Relaxed structures from a DFT study of Co on Mo's site in free-standing monolayer 2H-MoS2

They can include metastable forms and reference structures, such as a clean host or a free molecule. Learned potentials proposed many of the starting structures, and made any amorphous part.

A slab (CoMo35S72, net moment 3 μB), relaxed in HSE06:
108
Lattice="18.902 0 0 -9.451 16.3696 0 0 0 19" pbc="T T F"
S -1.576 4.573 7.941
S 1.572 4.563 7.947
S -6.279 12.718 7.941
S 6.292 12.728 7.949
S -4.713 15.449 7.947
S 4.718 15.454 7.949
S -0.008 1.803 8.004
S 3.143 1.814 7.956
S 6.3 1.819 7.953
S 9.451 1.819 7.952
S 12.6 1.819 7.952
S 15.752 1.814 7.956
S 4.725 4.546 7.953
S 7.875 4.547 7.953
S 11.026 4.547 7.952
S 14.175 4.551 7.952
S -3.151 7.282 7.951
S 0.001 7.285 7.951
S 3.152 7.278 7.952
S 6.301 7.275 7.952
S 9.451 7.274 7.953
S 12.601 7.275 7.952
S -4.72 10 7.951
S -1.572 10.005 7.951
S 1.576 10.005 7.951
S 4.725 10.003 7.952
S 7.876 10.002 7.952
S 11.029 10.001 7.952
S -3.141 12.727 7.951
S 0.002 12.731 7.951
S 3.147 12.73 7.952
S 9.447 12.734 7.956
S -7.894 15.461 8.005
S -1.572 15.46 7.952
S 1.574 15.46 7.952
S 7.894 15.47 7.983
Mo 6.304 -0.001 9.5
Mo 9.451 0 9.5
Co 0.195 0.113 9.5
Mo 4.724 2.727 9.5
Mo 7.875 2.727 9.5
Mo 11.025 2.728 9.5
Mo 14.174 2.732 9.5
Mo -1.597 2.775 9.5
Mo 1.571 2.762 9.5
Mo -3.152 5.467 9.5
Mo -0.001 5.47 9.5
Mo 3.151 5.46 9.5
Mo 6.3 5.456 9.5
Mo 9.451 5.456 9.5
Mo 12.601 5.458 9.5
Mo -4.725 8.185 9.5
Mo -1.575 8.189 9.5
Mo 1.577 8.189 9.5
Mo 4.726 8.185 9.5
Mo 7.875 8.183 9.5
Mo 11.027 8.183 9.5
Mo -6.293 10.906 9.5
Mo -3.146 10.911 9.5
Mo 0.002 10.914 9.5
Mo 3.149 10.912 9.5
Mo 6.297 10.91 9.5
Mo 9.453 10.909 9.5
Mo -7.846 13.599 9.5
Mo -4.714 13.633 9.5
Mo -1.571 13.64 9.5
Mo 1.574 13.641 9.5
Mo 4.72 13.638 9.5
Mo 7.86 13.622 9.5
Mo -6.274 16.349 9.5
Mo 3.146 16.368 9.5
Mo 6.277 16.365 9.5
S -0.008 1.803 10.996
S 3.143 1.814 11.045
S 6.3 1.819 11.048
S 9.451 1.819 11.048
S 12.6 1.819 11.047
S 15.752 1.814 11.044
S 4.725 4.546 11.048
S 7.876 4.547 11.048
S 11.026 4.547 11.047
S 14.175 4.551 11.048
S -3.151 7.282 11.049
S 0.001 7.286 11.049
S 3.152 7.278 11.048
S 6.301 7.275 11.048
S 9.451 7.275 11.048
S 12.601 7.275 11.048
S -4.72 10 11.049
S -1.572 10.005 11.049
S 1.576 10.005 11.049
S 4.725 10.003 11.048
S 7.876 10.002 11.048
S 11.029 10.001 11.048
S -3.141 12.727 11.049
S 0.002 12.731 11.049
S 3.147 12.73 11.048
S 9.447 12.734 11.044
S -7.894 15.461 10.996
S -1.572 15.46 11.048
S 1.574 15.46 11.048
S 7.894 15.471 11.016
S -1.576 4.573 11.058
S 1.572 4.563 11.053
S -6.279 12.718 11.059
S 6.292 12.728 11.051
S -4.713 15.449 11.053
S 4.718 15.454 11.051

A slab (CoMo35S72, net moment 3 μB), relaxed in HSE06:
108
Lattice="18.902 0 0 -9.451 16.3696 0 0 0 19" pbc="T T F"
S 0 1.918 7.944
S 1.577 4.593 7.95
S -0.001 7.299 7.948
S -4.722 9.998 7.949
S -6.286 12.71 7.948
S -3.142 12.727 7.948
S 3.113 1.801 7.965
S 6.288 1.817 7.952
S 9.449 1.818 7.953
S 12.605 1.819 7.954
S 15.769 1.814 7.96
S 4.719 4.54 7.952
S 7.871 4.542 7.953
S 11.024 4.543 7.954
S 14.175 4.545 7.954
S -1.584 4.588 7.952
S -3.154 7.286 7.951
S 3.152 7.288 7.951
S 6.298 7.269 7.953
S 9.449 7.268 7.953
S 12.599 7.27 7.953
S -1.573 10.01 7.95
S 1.576 10.011 7.951
S 4.724 10.003 7.951
S 7.873 9.994 7.952
S 11.026 9.993 7.952
S 0.003 12.735 7.951
S 3.148 12.732 7.951
S 6.292 12.719 7.951
S 9.451 12.722 7.953
S -7.853 15.433 7.962
S -4.711 15.446 7.951
S 7.886 15.449 7.974
S -1.572 15.46 7.952
S 1.577 15.461 7.953
S 4.724 15.455 7.956
Mo 6.302 -0.002 9.499
Mo 9.452 0 9.501
Mo 12.602 0.001 9.502
Co 0.028 0.097 9.499
Mo 4.709 2.72 9.499
Mo 7.869 2.724 9.5
Mo 11.026 2.725 9.502
Mo 14.182 2.725 9.502
Mo -1.573 2.779 9.501
Mo 1.541 2.786 9.5
Mo 6.295 5.45 9.5
Mo -3.159 5.474 9.501
Mo -0.002 5.491 9.501
Mo 3.155 5.472 9.5
Mo 9.448 5.45 9.501
Mo 12.6 5.452 9.502
Mo -4.727 8.185 9.5
Mo -1.576 8.196 9.5
Mo 1.575 8.197 9.5
Mo 4.726 8.187 9.5
Mo 7.874 8.177 9.5
Mo 11.024 8.177 9.5
Mo -6.294 10.899 9.499
Mo -3.148 10.912 9.499
Mo 0.001 10.918 9.5
Mo 3.15 10.915 9.5
Mo 6.297 10.903 9.5
Mo 9.449 10.901 9.5
Mo -4.714 13.629 9.498
Mo -1.571 13.64 9.499
Mo 1.576 13.642 9.501
Mo 4.721 13.635 9.501
Mo 7.867 13.618 9.501
Mo 11.041 13.599 9.499
Mo -6.297 16.317 9.498
Mo 6.305 16.346 9.502
S 3.114 1.8 11.034
S 6.287 1.817 11.047
S 9.447 1.818 11.048
S 15.77 1.814 11.044
S 4.719 4.539 11.048
S 7.871 4.542 11.048
S 11.024 4.543 11.049
S 14.175 4.545 11.05
S 3.153 7.287 11.049
S 6.298 7.269 11.048
S 9.449 7.268 11.048
S 12.599 7.271 11.048
S -4.722 10 11.049
S -1.574 10.011 11.049
S 1.576 10.011 11.05
S 4.724 10.002 11.05
S 7.874 9.994 11.049
S 11.026 9.994 11.048
S -6.285 12.711 11.049
S -3.142 12.727 11.049
S 0.002 12.735 11.049
S 9.453 12.722 11.047
S -7.851 15.432 11.036
S -4.712 15.445 11.046
S 7.887 15.448 11.029
S -1.573 15.46 11.047
S 1.576 15.461 11.049
S 4.724 15.454 11.048
S 12.605 1.819 11.05
S 0.002 1.916 11.056
S -1.583 4.589 11.051
S 1.578 4.592 11.05
S -3.154 7.288 11.051
S -0.001 7.299 11.052
S 3.148 12.731 11.05
S 6.293 12.719 11.051

A slab (CoMo35S72, net moment 1 μB), relaxed in HSE06:
108
Lattice="18.902 0 0 -9.451 16.3696 0 0 0 19" pbc="T T F"
S 0.018 1.828 7.834
S 3.181 1.834 7.822
S 1.58 4.577 7.844
S -7.754 15.426 7.776
S -4.645 15.436 7.825
S 6.331 1.827 7.857
S 9.469 1.824 7.891
S 12.604 1.815 7.92
S -1.588 4.547 7.873
S 14.169 4.535 7.91
S 4.741 4.567 7.862
S 7.89 4.562 7.884
S 11.031 4.553 7.902
S -3.158 7.271 7.891
S -0.002 7.278 7.878
S 3.157 7.286 7.879
S 6.311 7.295 7.892
S 9.453 7.292 7.902
S 12.595 7.28 7.901
S -4.727 9.997 7.89
S -1.572 9.996 7.884
S 1.579 10.004 7.89
S 4.729 10.016 7.906
S 7.878 10.03 7.918
S 11.009 10.023 7.907
S -6.285 12.714 7.87
S -3.127 12.714 7.869
S 0.013 12.724 7.888
S 3.155 12.733 7.918
S 9.399 12.785 7.945
S -1.543 15.455 7.872
S 1.585 15.456 7.904
S 15.732 1.767 7.951
S 6.305 12.766 7.971
S 4.734 15.456 7.968
S 7.96 15.544 8.145
Co 0.409 0.107 9.204
Mo -6.223 16.345 9.345
Mo 6.327 0.001 9.404
Mo 9.454 0.001 9.438
Mo 1.577 2.748 9.36
Mo 4.742 2.734 9.39
Mo 7.884 2.735 9.425
Mo 17.3 2.739 9.425
Mo -3.15 5.455 9.44
Mo 0.004 5.45 9.414
Mo 3.154 5.455 9.412
Mo 6.306 5.465 9.426
Mo 9.454 5.468 9.444
Mo -4.726 8.186 9.443
Mo -1.576 8.179 9.432
Mo 1.575 8.18 9.43
Mo 4.726 8.185 9.44
Mo -6.297 10.917 9.437
Mo -3.146 10.908 9.43
Mo -0.001 10.905 9.436
Mo -4.698 13.639 9.404
Mo -1.567 13.636 9.425
Mo -7.845 13.652 9.408
Mo 12.577 -0.001 9.475
Mo 11.025 2.735 9.453
Mo 14.168 2.728 9.477
Mo 12.6 5.464 9.452
Mo 7.879 8.198 9.452
Mo 11.025 8.199 9.451
Mo 3.142 10.906 9.454
Mo 6.292 10.91 9.472
Mo 9.449 10.94 9.47
Mo 1.567 13.634 9.453
Mo 4.696 13.631 9.504
Mo 7.833 13.668 9.578
Mo 6.248 16.355 9.586
S -0.004 1.674 10.812
S -7.88 15.527 10.829
S 3.151 1.804 10.903
S -4.701 15.461 10.945
S 6.298 1.822 10.954
S 9.441 1.823 10.986
S 12.583 1.827 11.018
S 15.756 1.85 11.044
S -1.557 4.544 10.977
S 1.575 4.519 10.951
S 4.726 4.537 10.957
S 7.872 4.551 10.979
S 11.021 4.558 10.998
S 14.177 4.564 11.004
S -3.146 7.274 10.987
S 0.002 7.261 10.972
S 3.147 7.26 10.974
S 6.3 7.273 10.987
S 9.452 7.283 10.997
S 12.602 7.286 10.997
S -4.72 10.009 10.985
S -1.577 9.995 10.982
S 1.564 9.987 10.989
S 4.711 9.987 11.003
S 7.88 10.009 11.013
S 11.035 10.02 11
S -3.144 12.731 10.97
S -0.013 12.722 10.988
S 3.112 12.708 11.021
S -6.278 12.754 10.963
S 9.485 12.771 11.027
S -1.576 15.459 10.972
S 1.545 15.454 11.006
S 6.25 12.689 11.056
S 4.635 15.44 11.068
S 7.66 15.359 11.224

A slab (CoMo35S72, net moment 1 μB), relaxed in HSE06:
108
Lattice="18.902 0 0 -9.451 16.3696 0 0 0 19" pbc="T T F"
S 0 1.924 7.939
S -1.582 4.594 7.949
S 1.582 4.594 7.949
S 0.001 7.3 7.948
S -4.72 9.998 7.95
S -1.573 10.011 7.95
S 1.575 10.011 7.95
S 4.722 9.998 7.95
S -6.279 12.707 7.943
S -3.143 12.729 7.95
S 0.001 12.735 7.95
S 3.145 12.729 7.95
S 6.282 12.708 7.944
S 3.124 1.803 7.962
S 6.291 1.818 7.953
S 9.451 1.817 7.952
S 12.611 1.818 7.953
S 15.777 1.805 7.961
S 4.722 4.542 7.951
S 7.875 4.541 7.953
S 11.028 4.541 7.953
S 14.18 4.543 7.951
S -3.152 7.288 7.95
S 3.153 7.288 7.95
S 6.3 7.268 7.952
S 9.451 7.266 7.952
S 12.603 7.268 7.952
S 7.875 9.991 7.951
S 11.029 9.991 7.951
S 9.452 12.721 7.958
S -7.872 15.429 7.967
S 7.874 15.431 7.965
S -4.721 15.45 7.954
S -1.575 15.461 7.952
S 1.576 15.461 7.952
S 4.723 15.451 7.953
Mo 9.452 0 9.5
Mo 12.604 -0.002 9.499
Co 0.002 0.16 9.5
Mo 4.712 2.724 9.5
Mo 7.872 2.723 9.5
Mo 11.03 2.723 9.5
Mo 14.19 2.725 9.5
Mo -1.554 2.786 9.5
Mo 1.552 2.785 9.5
Mo 6.298 5.449 9.5
Mo 9.451 5.448 9.5
Mo 12.604 5.45 9.501
Mo -3.158 5.475 9.5
Mo 0 5.493 9.5
Mo 3.158 5.474 9.5
Mo -4.725 8.185 9.5
Mo -1.575 8.197 9.5
Mo 1.576 8.197 9.5
Mo 4.727 8.185 9.5
Mo 7.875 8.174 9.5
Mo 11.028 8.174 9.5
Mo -6.292 10.898 9.499
Mo -3.147 10.913 9.499
Mo 0.001 10.919 9.499
Mo 3.149 10.913 9.499
Mo 6.294 10.898 9.499
Mo 9.452 10.896 9.499
Mo -7.844 13.593 9.499
Mo -4.718 13.63 9.499
Mo -1.572 13.641 9.499
Mo 1.574 13.642 9.499
Mo 4.72 13.631 9.499
Mo 7.847 13.595 9.498
Mo -6.302 16.334 9.499
Mo 6.303 16.337 9.499
Mo -3.152 16.368 9.5
S 3.123 1.803 11.038
S 6.291 1.817 11.047
S 9.451 1.817 11.048
S 12.611 1.818 11.047
S 15.777 1.804 11.038
S 4.722 4.542 11.049
S 7.875 4.541 11.048
S 11.028 4.541 11.048
S 14.18 4.543 11.049
S -3.152 7.288 11.05
S 3.153 7.288 11.05
S 6.3 7.268 11.048
S 9.451 7.266 11.048
S 12.603 7.268 11.048
S -4.72 9.998 11.05
S -1.573 10.011 11.049
S 1.575 10.011 11.049
S 4.722 9.999 11.049
S 7.875 9.991 11.048
S 11.029 9.991 11.048
S -3.143 12.729 11.049
S 0.001 12.735 11.049
S 3.145 12.73 11.049
S 9.451 12.722 11.04
S -7.873 15.43 11.031
S -4.722 15.45 11.045
S 7.875 15.431 11.031
S -1.575 15.46 11.047
S 1.577 15.461 11.047
S 4.724 15.451 11.045
S 0 1.923 11.061
S -1.581 4.594 11.051
S 1.582 4.593 11.051
S 0.001 7.3 11.052
S -6.28 12.708 11.055
S 6.283 12.709 11.054

A slab (CoMo35S72, charge -1, net moment 4 μB), relaxed in r2SCAN+rVV10:
108
Lattice="19.0338 0 0 -9.5169 16.4837 0 0 0 19" pbc="T T F"
S 3.188 1.839 7.943
S 6.354 1.831 7.946
S 9.522 1.83 7.946
S 12.693 1.827 7.946
S 15.871 1.819 7.949
S -1.578 4.583 7.937
S 1.588 4.588 7.935
S 4.763 4.586 7.945
S 7.936 4.581 7.946
S 11.108 4.579 7.947
S 14.281 4.576 7.947
S -3.171 7.326 7.945
S -0.001 7.329 7.945
S 3.171 7.329 7.943
S 6.346 7.33 7.945
S 9.52 7.33 7.947
S 12.692 7.327 7.946
S -4.758 10.074 7.946
S -1.588 10.072 7.944
S 1.58 10.071 7.944
S 4.751 10.07 7.944
S 7.929 10.078 7.946
S 11.104 10.079 7.947
S -6.337 12.826 7.939
S -3.17 12.818 7.946
S -0.004 12.816 7.944
S 3.159 12.813 7.944
S 6.324 12.811 7.94
S 9.511 12.834 7.949
S -4.749 15.563 7.936
S -1.584 15.565 7.945
S 1.58 15.562 7.944
S 4.74 15.554 7.94
S 0.013 1.779 8.005
S -7.969 15.604 8.006
S 7.925 15.564 7.977
Mo 3.216 0.013 9.5
Co 0.131 0.075 9.5
Mo 7.938 2.748 9.501
Mo 11.108 2.745 9.501
Mo 14.28 2.742 9.501
Mo -1.595 2.77 9.5
Mo 1.62 2.778 9.499
Mo 4.771 2.754 9.5
Mo -3.165 5.495 9.5
Mo 0.004 5.499 9.5
Mo 3.171 5.501 9.5
Mo 6.349 5.5 9.5
Mo 9.522 5.497 9.501
Mo 12.695 5.495 9.501
Mo -4.756 8.243 9.501
Mo -1.587 8.243 9.501
Mo 1.585 8.243 9.5
Mo 4.756 8.242 9.5
Mo 7.932 8.246 9.501
Mo 11.107 8.245 9.501
Mo -6.34 10.995 9.501
Mo -3.171 10.987 9.501
Mo -0.004 10.986 9.501
Mo 3.164 10.984 9.501
Mo 6.332 10.984 9.501
Mo 9.515 10.994 9.501
Mo -7.916 13.717 9.501
Mo -4.753 13.737 9.501
Mo -1.585 13.734 9.501
Mo 1.578 13.731 9.501
Mo 4.741 13.726 9.501
Mo 7.901 13.713 9.5
Mo -3.167 16.479 9.501
Mo -0.001 16.48 9.501
Mo 3.162 16.475 9.501
Mo 6.31 16.468 9.5
S 0.013 1.779 10.994
S -7.97 15.605 10.995
S 7.926 15.565 11.022
S 3.187 1.84 11.055
S 6.353 1.832 11.055
S 9.522 1.83 11.056
S 12.693 1.827 11.056
S 15.871 1.819 11.051
S -1.577 4.583 11.063
S 1.588 4.587 11.063
S 4.763 4.586 11.054
S 7.935 4.581 11.055
S 11.108 4.579 11.055
S 14.282 4.576 11.055
S -3.171 7.325 11.056
S 0 7.329 11.056
S 3.171 7.328 11.057
S 6.346 7.33 11.055
S 9.52 7.33 11.055
S 12.692 7.327 11.056
S -4.758 10.074 11.057
S -1.588 10.072 11.058
S 1.581 10.071 11.058
S 4.751 10.07 11.058
S 7.929 10.078 11.055
S 11.104 10.079 11.055
S -6.337 12.826 11.064
S -3.17 12.818 11.057
S -0.004 12.816 11.058
S 3.16 12.813 11.058
S 6.325 12.811 11.061
S 9.511 12.834 11.052
S -4.75 15.564 11.065
S -1.585 15.565 11.058
S 1.58 15.562 11.058
S 4.741 15.554 11.061

A slab (CoMo35S72, charge -1, net moment 4 μB), relaxed in r2SCAN+rVV10:
108
Lattice="19.0338 0 0 -9.5169 16.4837 0 0 0 19" pbc="T T F"
S 6.328 1.826 7.944
S 9.511 1.829 7.945
S 12.688 1.831 7.947
S 15.862 1.834 7.947
S -1.597 4.611 7.938
S 1.577 4.599 7.945
S 4.745 4.567 7.944
S 7.922 4.573 7.945
S 11.098 4.576 7.946
S 14.272 4.583 7.945
S -3.173 7.336 7.942
S 0 7.341 7.942
S 3.171 7.331 7.944
S 6.339 7.321 7.945
S 9.513 7.322 7.945
S 12.688 7.324 7.945
S -4.749 10.067 7.941
S -1.58 10.077 7.943
S 1.59 10.079 7.943
S 4.76 10.076 7.944
S 7.93 10.071 7.946
S 11.105 10.067 7.945
S -6.322 12.794 7.937
S -3.159 12.812 7.941
S 0.007 12.821 7.943
S 3.176 12.823 7.945
S 6.35 12.826 7.946
S 9.519 12.818 7.946
S -4.745 15.549 7.944
S -1.582 15.564 7.944
S 1.59 15.567 7.945
S 4.766 15.57 7.947
S 3.13 1.807 7.955
S -0.022 1.87 7.96
S -7.906 15.527 7.956
S 7.964 15.587 7.971
Co 0.073 0.041 9.5
Mo 15.859 0.009 9.501
Mo 4.736 2.734 9.499
Mo 7.919 2.741 9.499
Mo 11.098 2.745 9.501
Mo -1.61 2.793 9.501
Mo 1.54 2.774 9.499
Mo 14.272 2.752 9.501
Mo -3.178 5.514 9.5
Mo -0.007 5.518 9.5
Mo 3.169 5.499 9.499
Mo 6.334 5.487 9.499
Mo 9.51 5.49 9.5
Mo 12.685 5.494 9.5
Mo -4.756 8.243 9.5
Mo 4.757 8.243 9.5
Mo 7.926 8.237 9.5
Mo 11.101 8.238 9.5
Mo -1.585 8.25 9.5
Mo 1.586 8.25 9.5
Mo -6.331 10.974 9.5
Mo -3.164 10.985 9.5
Mo 0.005 10.992 9.5
Mo 3.174 10.991 9.501
Mo 6.343 10.99 9.5
Mo 9.519 10.983 9.5
Mo -7.903 13.692 9.499
Mo -4.742 13.718 9.499
Mo -1.579 13.732 9.5
Mo 1.589 13.736 9.501
Mo 4.761 13.737 9.501
Mo 7.938 13.728 9.501
Mo -6.344 16.43 9.499
Mo -3.17 16.478 9.499
Mo 0.001 16.481 9.5
Mo 3.173 16.481 9.501
S 3.131 1.807 11.043
S -0.021 1.872 11.043
S -7.906 15.529 11.041
S 7.966 15.587 11.031
S 6.328 1.826 11.054
S 9.51 1.829 11.055
S 12.687 1.831 11.056
S 15.862 1.834 11.055
S -1.597 4.612 11.063
S 1.577 4.599 11.054
S 4.745 4.566 11.054
S 7.922 4.573 11.054
S 11.098 4.576 11.055
S 14.272 4.583 11.056
S -3.173 7.337 11.058
S 0 7.341 11.058
S 3.171 7.33 11.055
S 6.339 7.321 11.054
S 9.512 7.322 11.054
S 12.688 7.325 11.055
S -4.749 10.067 11.058
S -1.58 10.077 11.057
S 1.59 10.078 11.057
S 4.76 10.076 11.056
S 7.93 10.071 11.055
S 11.106 10.068 11.055
S -6.322 12.795 11.061
S -3.159 12.812 11.058
S 0.006 12.821 11.057
S 3.176 12.822 11.057
S 6.35 12.825 11.056
S 9.52 12.818 11.054
S -4.745 15.549 11.054
S -1.583 15.564 11.055
S 1.589 15.567 11.057
S 4.766 15.57 11.056

A slab (CoMo35S72, charge -1, net moment 2 μB), relaxed in r2SCAN+rVV10:
108
Lattice="19.0338 0 0 -9.5169 16.4837 0 0 0 19" pbc="T T F"
S 3.197 1.845 7.78
S 6.368 1.833 7.826
S 0.011 1.89 7.764
S -1.599 4.594 7.83
S 1.593 4.628 7.797
S 4.772 4.598 7.827
S -0.003 7.343 7.839
S 3.179 7.347 7.843
S -1.585 10.073 7.85
S -6.338 12.801 7.83
S -3.159 12.809 7.839
S -7.874 15.548 7.764
S -4.711 15.548 7.797
S -1.564 15.563 7.842
S 9.536 1.831 7.861
S 12.703 1.819 7.892
S 15.859 1.763 7.921
S 7.945 4.586 7.854
S 11.112 4.576 7.873
S 14.277 4.559 7.879
S -3.179 7.326 7.856
S 6.354 7.342 7.861
S 9.52 7.335 7.873
S 12.687 7.324 7.87
S -4.761 10.067 7.856
S 1.59 10.083 7.857
S 4.762 10.089 7.876
S 7.927 10.091 7.892
S 11.087 10.084 7.878
S 0.011 12.818 7.857
S 3.183 12.826 7.892
S 9.457 12.851 7.92
S 1.602 15.562 7.876
S 6.359 12.857 7.951
S 4.798 15.561 7.951
S 8.104 15.668 8.172
Co 0.394 0.227 9.137
Mo 1.589 2.785 9.317
Mo -6.309 16.466 9.317
Mo 7.936 2.747 9.401
Mo 11.108 2.746 9.431
Mo -1.601 2.776 9.389
Mo 4.766 2.751 9.361
Mo -3.167 5.498 9.413
Mo 0.005 5.503 9.38
Mo 3.174 5.503 9.381
Mo 6.348 5.498 9.401
Mo 9.521 5.497 9.421
Mo 12.695 5.494 9.428
Mo -4.756 8.243 9.417
Mo -1.587 8.244 9.404
Mo 1.585 8.245 9.402
Mo 4.756 8.243 9.415
Mo 7.932 8.246 9.431
Mo 11.106 8.246 9.428
Mo -6.338 10.991 9.413
Mo -3.171 10.986 9.404
Mo -0.004 10.986 9.411
Mo 3.163 10.984 9.432
Mo -7.913 13.709 9.389
Mo -4.748 13.736 9.38
Mo -1.584 13.733 9.401
Mo 1.578 13.73 9.432
Mo -3.164 16.48 9.381
Mo 0.001 16.48 9.415
Mo 14.281 2.739 9.453
Mo 6.332 10.982 9.455
Mo 9.513 10.997 9.452
Mo 4.737 13.724 9.491
Mo 3.16 16.475 9.455
Mo 7.905 13.729 9.577
Mo 6.325 16.464 9.578
S 0.006 1.709 10.772
S -8.032 15.634 10.772
S 3.156 1.821 10.878
S 6.331 1.83 10.935
S 1.585 4.561 10.923
S 4.751 4.567 10.935
S -4.773 15.574 10.923
S 9.507 1.83 10.97
S 12.684 1.834 11.002
S 15.893 1.862 11.025
S -1.56 4.586 10.955
S 7.925 4.575 10.962
S 11.104 4.581 10.981
S 14.287 4.589 10.985
S -3.165 7.328 10.969
S 0.002 7.32 10.95
S 3.165 7.314 10.955
S 6.339 7.317 10.97
S 9.52 7.325 10.981
S 12.695 7.329 10.98
S -4.752 10.078 10.969
S -1.59 10.071 10.963
S 1.571 10.061 10.972
S 4.74 10.053 10.991
S 7.931 10.066 11.002
S 11.118 10.078 10.985
S -6.325 12.839 10.954
S -3.176 12.825 10.95
S -0.018 12.813 10.972
S 3.133 12.798 11.009
S 9.559 12.832 11.025
S -1.599 15.567 10.955
S 1.56 15.561 10.991
S 6.294 12.771 11.058
S 4.69 15.548 11.058
S 7.739 15.458 11.236

A slab (CoMo35S72, charge -1), relaxed in r2SCAN+rVV10:
108
Lattice="19.0338 0 0 -9.5169 16.4837 0 0 0 19" pbc="T T F"
S 7.715 15.493 7.735
S 15.838 1.886 7.932
S 6.294 12.788 7.922
S 4.673 15.563 7.908
S 6.339 1.828 8.049
S 9.499 1.833 8.009
S 12.657 1.841 7.97
S -1.571 4.55 8.016
S 4.752 4.56 8.046
S 7.922 4.581 8.019
S 11.093 4.594 7.996
S 14.27 4.605 7.99
S -3.164 7.319 8.007
S 0.002 7.293 8.028
S 3.165 7.296 8.025
S 6.341 7.324 8.01
S 9.516 7.34 7.998
S 12.689 7.344 7.998
S 1.576 10.047 8.007
S -4.747 10.077 8.013
S -1.583 10.056 8.016
S 4.746 10.055 7.99
S 7.939 10.09 7.978
S 11.114 10.1 7.993
S -6.306 12.842 8.042
S -3.157 12.813 8.03
S -0.011 12.802 8.008
S 3.135 12.796 7.966
S 9.568 12.886 7.958
S -1.584 15.56 8.027
S 1.554 15.557 7.982
S 3.172 1.804 8.101
S 1.576 4.515 8.053
S -4.722 15.563 8.061
S -0.028 1.578 8.234
S -7.9 15.618 8.177
Mo 15.799 0.033 9.403
Mo 7.89 13.806 9.38
Mo 11.094 2.755 9.545
Mo 14.249 2.753 9.519
Mo 12.682 5.509 9.548
Mo 7.933 8.264 9.549
Mo 3.166 10.981 9.545
Mo 6.34 10.997 9.523
Mo 9.516 11.034 9.525
Mo 1.581 13.727 9.545
Mo 4.733 13.737 9.482
Mo 3.145 16.477 9.516
Mo 1.575 2.726 9.646
Mo 4.773 2.745 9.622
Mo 17.373 2.727 9.571
Mo 7.935 2.752 9.582
Mo -3.167 5.488 9.561
Mo -0.002 5.463 9.591
Mo 3.167 5.477 9.596
Mo 6.346 5.503 9.58
Mo 9.515 5.51 9.558
Mo -4.755 8.241 9.561
Mo -1.585 8.226 9.573
Mo 1.585 8.226 9.575
Mo 4.756 8.24 9.563
Mo 11.101 8.265 9.551
Mo -6.335 10.992 9.568
Mo -3.16 10.977 9.577
Mo 0.003 10.973 9.568
Mo -4.714 13.727 9.608
Mo -1.57 13.724 9.582
Mo -7.875 13.763 9.602
Mo -3.136 16.478 9.607
Mo 0.006 16.479 9.565
Mo -6.251 16.451 9.675
Co 0.51 0.076 9.83
S 8.092 15.723 10.775
S 6.367 12.887 11.014
S 9.459 12.907 11.047
S 4.778 15.574 11.027
S 9.534 1.834 11.119
S 12.681 1.824 11.081
S 15.807 1.789 11.064
S -1.608 4.548 11.138
S 7.943 4.595 11.127
S 11.104 4.587 11.105
S 14.262 4.571 11.095
S -3.177 7.313 11.121
S -0.003 7.31 11.132
S 3.176 7.327 11.132
S 12.68 7.336 11.108
S 6.355 7.351 11.118
S 9.517 7.35 11.106
S -4.755 10.061 11.124
S -1.576 10.055 11.129
S 1.596 10.068 11.119
S 4.767 10.093 11.099
S 7.934 10.117 11.086
S 11.08 10.106 11.101
S -6.316 12.795 11.146
S 0.023 12.806 11.123
S 3.188 12.826 11.083
S -1.542 15.555 11.144
S 1.603 15.559 11.103
S -0.005 1.772 11.164
S 3.201 1.843 11.201
S 6.377 1.836 11.16
S 1.578 4.574 11.168
S 4.77 4.595 11.153
S -3.135 12.793 11.15
S -4.658 15.536 11.198
S -7.768 15.511 11.265
